Relaxed crystal structures

GeO2 (P41212), relaxed in HSE06:
{"group": "P4_12_12", "cell": {"a": 5.092, "c": 7.224}, "sites": [["Ge", "4a", 0.1835, 0.1835, 0], ["O", "8b", 0.1478, 0.7702, 0.4501]]}

GeO2 (Pnma), relaxed in HSE06:
{"group": "Pnma", "cell": {"a": 5.142, "b": 3.739, "c": 8.017}, "sites": [["Ge", "4c", 0.0705, 0.25, 0.1343], ["O", "4c", 0.9773, 0.25, 0.9143], ["O", "4c", 0.4023, 0.25, 0.1764]]}

GeO2 (Pbca), relaxed in HSE06:
{"group": "Pbca", "cell": {"a": 8.783, "b": 5.288, "c": 4.974}, "sites": [["Ge", "8c", 0.129, 0.1089, 0.8699], ["O", "8c", 0.0113, 0.1522, 0.1771], ["O", "8c", 0.2332, 0.1156, 0.5411]]}
